Relaxed structures from a DFT study of these cases:
- HfCl4 adsorbed on a full inhibitor layer of 1,2-ethanedithiol (bound by ethanedithiol → C2H4* + 2 S* + H2; 2.0 per nm²) on bare W(110)
- the reaction HfCl4 → HfCl3* + Cl* at a full inhibitor layer of 1,2-ethanedithiol (bound by ethanedithiol → C2H4* + 2 S* + H2; 2.0 per nm²) on bare W(110)
- the reaction [S]* + HfCl4 → Cl* + [S]HfCl3* at a full inhibitor layer of 1,2-ethanedithiol (bound by ethanedithiol → C2H4* + 2 S* + H2; 2.0 per nm²) on bare W(110)
- HfCl4 adsorbed on a full inhibitor layer of 1,2-ethanedithiol (bound by ethanedithiol → C2H4* + 2 S* + H2; 2.0 per nm²), less one molecule per cell, on bare W(110)
- the reaction HfCl4 → HfCl3* + Cl* at a full inhibitor layer of 1,2-ethanedithiol (bound by ethanedithiol → C2H4* + 2 S* + H2; 2.0 per nm²), less one molecule per cell, on bare W(110)

They can include metastable forms and reference structures, such as a clean host or a free molecule. Learned potentials proposed many of the starting structures, and made any amorphous part.

A slab (C4H8S4W84), relaxed in r2SCAN+rVV10 with the first 42 atoms held:
100
Lattice="12.9382 0 0 -5.9863 11.47 0 0 0 22.5" pbc="T T F"
W 3.862 0.273 6
W 11.586 0.819 6
W 6.373 1.365 6
W 1.159 1.912 6
W 8.883 2.458 6
W 3.669 3.004 6
W -1.545 3.55 6
W 6.179 4.096 6
W 0.965 4.643 6
W 8.69 5.189 6
W 3.476 5.735 6
W -1.738 6.281 6
W 5.986 6.827 6
W 0.772 7.374 6
W 8.497 7.92 6
W 3.283 8.466 6
W -1.931 9.012 6
W 5.793 9.558 6
W 0.579 10.104 6
W -4.635 10.651 6
W 3.09 11.197 6
W 0 0 8.235
W 7.724 0.546 8.235
W 2.51 1.092 8.235
W 10.235 1.639 8.235
W 5.021 2.185 8.235
W -0.193 2.731 8.235
W 7.531 3.277 8.235
W 2.317 3.823 8.235
W 10.042 4.37 8.235
W 4.828 4.916 8.235
W -0.386 5.462 8.235
W 7.338 6.008 8.235
W 2.124 6.554 8.235
W -3.09 7.101 8.235
W 4.635 7.647 8.235
W -0.579 8.193 8.235
W 7.145 8.739 8.235
W 1.931 9.285 8.235
W -3.283 9.832 8.235
W 4.441 10.378 8.235
W -0.772 10.924 8.235
W 6.162 4.105 10.449
W 0.575 10.117 10.429
W 3.852 0.274 10.495
W 11.605 0.815 10.455
W 6.374 1.363 10.494
W 1.152 1.915 10.45
W 8.877 2.45 10.467
W 3.669 3.001 10.473
W -1.558 3.536 10.482
W 0.957 4.634 10.482
W 8.715 5.177 10.48
W 3.475 5.744 10.484
W -1.736 6.274 10.468
W 6.001 6.824 10.457
W 0.775 7.378 10.472
W 8.493 7.912 10.485
W 3.27 8.465 10.467
W -1.936 9.006 10.497
W 5.776 9.539 10.484
W -4.636 10.651 10.458
W 3.089 11.199 10.495
W 2.448 1.054 12.639
W 7.458 3.306 12.648
W 2.328 3.869 12.64
W 10.008 4.35 12.637
W 4.79 4.868 12.632
W -0.364 5.417 12.625
W 7.332 5.987 12.636
W -0.596 8.207 12.648
W 4.452 10.402 12.644
W 6.936 11.447 12.601
W 7.748 0.542 12.685
W 10.3 1.576 12.651
W 5.029 2.207 12.672
W -0.151 2.73 12.748
W 2.111 6.538 12.684
W -3.058 7.097 12.744
W 4.629 7.634 12.693
W 7.119 8.775 12.653
W 1.894 9.339 12.658
W -3.308 9.786 12.674
W -0.696 10.885 12.663
S 4.097 0.661 14.361
S 8.935 2.527 14.36
S 6.343 7.244 14.419
S 2.962 8.096 14.41
C 1.045 3.265 14.581
C -0.22 4.021 14.589
C -1.853 7.624 14.594
C -3.133 8.356 14.62
H 1.949 3.942 14.691
H -0.025 5.133 14.682
H -0.966 8.316 14.72
H -3.012 9.452 14.804
H 1.16 2.428 15.265
H -1.003 3.726 15.284
H -1.731 6.781 15.269
H -3.922 7.989 15.271

A slab (C4H8S4W84), relaxed in r2SCAN+rVV10 with the first 42 atoms held:
100
Lattice="12.9382 0 0 -5.9863 11.47 0 0 0 22.5" pbc="T T F"
W 3.862 0.273 6
W 11.586 0.819 6
W 6.373 1.365 6
W 1.159 1.912 6
W 8.883 2.458 6
W 3.669 3.004 6
W -1.545 3.55 6
W 6.179 4.096 6
W 0.965 4.643 6
W 8.69 5.189 6
W 3.476 5.735 6
W -1.738 6.281 6
W 5.986 6.827 6
W 0.772 7.374 6
W 8.497 7.92 6
W 3.283 8.466 6
W -1.931 9.012 6
W 5.793 9.558 6
W 0.579 10.104 6
W -4.635 10.651 6
W 3.09 11.197 6
W 0 0 8.235
W 7.724 0.546 8.235
W 2.51 1.092 8.235
W 10.235 1.639 8.235
W 5.021 2.185 8.235
W -0.193 2.731 8.235
W 7.531 3.277 8.235
W 2.317 3.823 8.235
W 10.042 4.37 8.235
W 4.828 4.916 8.235
W -0.386 5.462 8.235
W 7.338 6.008 8.235
W 2.124 6.554 8.235
W -3.09 7.101 8.235
W 4.635 7.647 8.235
W -0.579 8.193 8.235
W 7.145 8.739 8.235
W 1.931 9.285 8.235
W -3.283 9.832 8.235
W 4.441 10.378 8.235
W -0.772 10.924 8.235
W 1.156 1.922 10.42
W 0.579 10.102 10.411
W 3.856 0.27 10.474
W 11.587 0.821 10.48
W 6.367 1.371 10.488
W 8.884 2.456 10.513
W 3.666 3.002 10.481
W -1.553 3.533 10.479
W 6.174 4.102 10.467
W 0.966 4.646 10.477
W 8.696 5.189 10.453
W 3.486 5.747 10.489
W -1.731 6.268 10.47
W 6 6.824 10.462
W 0.781 7.378 10.469
W 8.493 7.92 10.488
W 3.274 8.457 10.465
W -1.941 9.005 10.495
W 5.776 9.544 10.486
W -4.633 10.662 10.477
W 3.101 11.202 10.495
W 2.4 1.144 12.637
W 2.326 3.851 12.617
W 10.042 4.415 12.627
W 4.809 4.846 12.635
W -0.358 5.422 12.627
W 7.354 5.966 12.637
W -0.591 8.19 12.638
W 1.903 9.305 12.645
W -0.709 10.877 12.628
W 6.915 11.447 12.6
W 7.704 0.475 12.655
W 4.988 2.175 12.669
W -0.193 2.725 12.693
W 7.515 3.287 12.689
W 2.123 6.524 12.693
W -3.055 7.152 12.748
W 4.647 7.62 12.7
W 7.136 8.777 12.654
W -3.286 9.838 12.702
W 4.463 10.393 12.65
W 10.279 1.572 12.796
S 3.949 0.446 14.332
S 8.411 1.887 14.441
C -1.354 4.101 14.361
S 6.371 7.266 14.414
S 2.985 8.11 14.415
C -1.176 2.622 14.612
H 10.501 4.391 14.619
C -1.83 7.624 14.598
C -3.127 8.33 14.644
H -0.955 8.322 14.735
H -3.048 9.418 14.863
H 10.833 2.135 14.962
H -0.743 4.761 14.999
H -0.391 2.32 15.309
H -1.699 6.774 15.263
H -3.912 7.918 15.274

A slab (C4Cl4H8HfS4W84), relaxed in r2SCAN+rVV10 with the first 42 atoms held:
105
Lattice="12.9382 0 0 -5.9863 11.47 0 0 0 25" pbc="T T F"
W 3.862 0.273 6
W 11.586 0.819 6
W 6.373 1.365 6
W 1.159 1.912 6
W 8.883 2.458 6
W 3.669 3.004 6
W -1.545 3.55 6
W 6.179 4.096 6
W 0.965 4.643 6
W 8.69 5.189 6
W 3.476 5.735 6
W -1.738 6.281 6
W 5.986 6.827 6
W 0.772 7.374 6
W 8.497 7.92 6
W 3.283 8.466 6
W -1.931 9.012 6
W 5.793 9.558 6
W 0.579 10.104 6
W -4.635 10.651 6
W 3.09 11.197 6
W 0 0 8.235
W 7.724 0.546 8.235
W 2.51 1.092 8.235
W 10.235 1.639 8.235
W 5.021 2.185 8.235
W -0.193 2.731 8.235
W 7.531 3.277 8.235
W 2.317 3.823 8.235
W 10.042 4.37 8.235
W 4.828 4.916 8.235
W -0.386 5.462 8.235
W 7.338 6.008 8.235
W 2.124 6.554 8.235
W -3.09 7.101 8.235
W 4.635 7.647 8.235
W -0.579 8.193 8.235
W 7.145 8.739 8.235
W 1.931 9.285 8.235
W -3.283 9.832 8.235
W 4.441 10.378 8.235
W -0.772 10.924 8.235
W 1.162 1.936 10.432
W 0.571 10.1 10.391
W 3.853 0.266 10.458
W 11.586 0.819 10.479
W 6.377 1.361 10.466
W 8.882 2.456 10.508
W 3.671 3.002 10.49
W -1.549 3.539 10.479
W 6.175 4.1 10.473
W 0.964 4.657 10.496
W 8.693 5.188 10.453
W 3.479 5.735 10.512
W -1.733 6.267 10.475
W 5.998 6.807 10.469
W 0.783 7.368 10.479
W 8.495 7.92 10.479
W 3.275 8.457 10.453
W -1.943 9.001 10.486
W 5.771 9.542 10.478
W -4.632 10.671 10.468
W 3.103 11.198 10.494
W 7.684 0.492 12.637
W 5.025 2.167 12.641
W 10.056 4.419 12.623
W 7.356 5.98 12.636
W -0.595 8.201 12.618
W 7.166 8.807 12.625
W 1.87 9.323 12.619
W -0.729 10.889 12.601
W 6.91 11.444 12.592
W 2.393 1.161 12.656
W -0.243 2.688 12.702
W 7.528 3.295 12.687
W 2.273 3.832 12.705
W -0.37 5.378 12.67
W 2.174 6.624 12.695
W -3.052 7.146 12.747
W 4.681 7.579 12.676
W -3.299 9.825 12.68
W 4.431 10.353 12.675
W 10.26 1.533 12.789
W 4.805 4.825 12.767
S 4.018 0.489 14.34
S 8.39 1.889 14.435
C -1.465 4 14.422
S 6.471 7.41 14.39
S 3.277 8.591 14.375
C -1.25 2.521 14.598
H 10.368 4.248 14.618
Cl 1.44 5.347 14.636
C -1.801 7.638 14.586
C -3.094 8.35 14.634
H -0.919 8.331 14.716
H 10.77 1.986 14.922
H -3.011 9.438 14.853
H -0.946 4.622 15.152
H -0.471 2.21 15.299
Hf 3.858 2.869 15.301
H -1.669 6.792 15.256
H -3.877 7.943 15.269
Cl 4.664 5.126 15.356
Cl 1.929 2.592 16.628
Cl 5.552 2.153 16.767
